Relaxed surfaces of K2ZnSe2 (Ibam)

Miller indices refer to the conventional cell with roughly a = 7.0 Å, b = 13.0 Å, c = 6.5 Å. A slab's termination, or an adsorbate's site, needn't be the most stable one. Unless it was free, the lattice is the bulk crystal's, which may come from another functional.

A (010) slab (8 K, 8 Se and 4 Zn atoms), relaxed in r2SCAN+rVV10:
20
Lattice="6.401 0 0 0 6.8507 0 0 0 25.8783" pbc="T T F"
K 3.2 1.271 7.793
K 0 5.58 7.793
Se 0 2.088 8.285
Se 3.2 4.763 8.285
Zn 1.6 3.425 9.664
Zn 4.801 3.425 9.664
Se 3.2 2.105 11.036
Se 0 4.746 11.036
K 0 1.195 11.551
K 3.2 5.656 11.551
K 3.2 2.231 14.327
K 0 4.62 14.327
Se 0 1.321 14.843
Se 3.2 5.53 14.843
Zn 1.6 0 16.214
Zn 4.801 0 16.214
Se 3.2 1.337 17.594
Se 0 5.513 17.594
K 0 2.154 18.085
K 3.2 4.697 18.085

A (110) slab (12 K, 12 Se and 6 Zn atoms), relaxed in r2SCAN+rVV10:
30
Lattice="6.401 0 0 3.2005 7.3895 0 0 0 33.4056" pbc="T T F"
K 6.401 0.598 7.938
Se 3.2 0.557 8.815
K 6.401 4.698 9.607
Se 3.2 5.579 10.103
Zn 4.823 7.38 10.655
Zn 7.979 7.38 10.655
Se 6.401 1.835 11.145
K 3.2 2.723 11.662
Se 6.401 6.785 12.476
K 3.2 6.75 13.492
K 6.401 3.796 13.856
Se 3.2 3.771 14.888
K 3.2 0.474 15.611
Se 6.401 1.346 16.177
Zn 1.604 3.176 16.703
Zn 4.797 3.176 16.703
Se 6.401 5.005 17.228
K 3.2 5.878 17.794
Se 3.2 2.58 18.518
K 6.401 2.555 19.55
K 6.401 6.991 19.913
Se 3.2 6.956 20.929
K 3.2 3.629 21.744
Se 6.401 4.517 22.261
Zn 4.779 6.361 22.75
Zn 8.023 6.361 22.75
Se 3.2 0.772 23.303
K 6.401 1.653 23.799
Se 3.2 5.794 24.591
K 6.401 5.753 25.467

A (130) slab (12 K, 12 Se and 6 Zn atoms), relaxed in r2SCAN+rVV10:
30
Lattice="6.401 0 0 3.2005 12.1849 0 0 0 28.5025" pbc="T T F"
K 6.401 5.37 7.87
Se 3.2 5.53 8.735
Se 6.401 7.741 10.177
K 3.2 8.646 10.157
Zn 1.608 5.857 10.624
Zn 4.793 5.857 10.624
K 3.2 2.982 10.926
Se 6.401 4.002 10.934
K 6.401 10.643 11.602
Se 3.2 11.113 12.377
Se 3.2 6.208 12.502
K 6.401 6.695 13.396
Se 3.2 1.183 13.695
K 6.401 2.25 13.695
Zn 4.762 11.555 14.251
Zn 8.04 11.555 14.251
K 3.2 8.675 14.808
Se 6.401 9.743 14.808
K 3.2 4.231 15.106
Se 6.401 4.717 16.001
Se 3.2 11.998 16.125
K 3.2 0.282 16.9
Se 3.2 6.923 17.569
K 6.401 7.943 17.576
Zn 1.593 5.068 17.879
Zn 4.808 5.068 17.879
K 6.401 2.279 18.345
Se 3.2 3.185 18.326
Se 6.401 5.395 19.767
K 3.2 5.555 20.633

A (100) slab (16 K, 16 Se and 8 Zn atoms), relaxed in r2SCAN+rVV10:
40
Lattice="6.401 0 0 0 13.0954 0 0 0 30.3022" pbc="T T F"
K 0 4.709 7.842
K 3.2 8.387 7.842
Se 3.2 5.197 8.581
Se 0 7.898 8.581
Zn 1.6 6.548 9.939
Zn 4.801 6.548 9.939
Se 0 5.148 11.241
Se 3.2 7.947 11.241
K 0 1.865 11.359
K 3.2 11.23 11.359
K 3.2 4.603 12.111
K 0 8.492 12.111
Se 3.2 1.341 12.2
Se 0 11.754 12.2
Zn 1.6 0 13.55
Zn 4.801 0 13.55
K 0 4.646 14.576
K 3.2 8.449 14.576
Se 0 1.379 14.874
Se 3.2 11.717 14.874
Se 3.2 5.169 15.428
Se 0 7.927 15.428
K 3.2 1.901 15.726
K 0 11.194 15.726
Zn 1.6 6.548 16.752
Zn 4.801 6.548 16.752
Se 0 5.206 18.102
Se 3.2 7.889 18.102
K 0 1.944 18.191
K 3.2 11.151 18.191
K 3.2 4.683 18.943
K 0 8.413 18.943
Se 3.2 1.4 19.061
Se 0 11.696 19.061
Zn 1.6 0 20.364
Zn 4.801 0 20.364
Se 0 1.35 21.721
Se 3.2 11.745 21.721
K 3.2 1.839 22.46
K 0 11.257 22.46
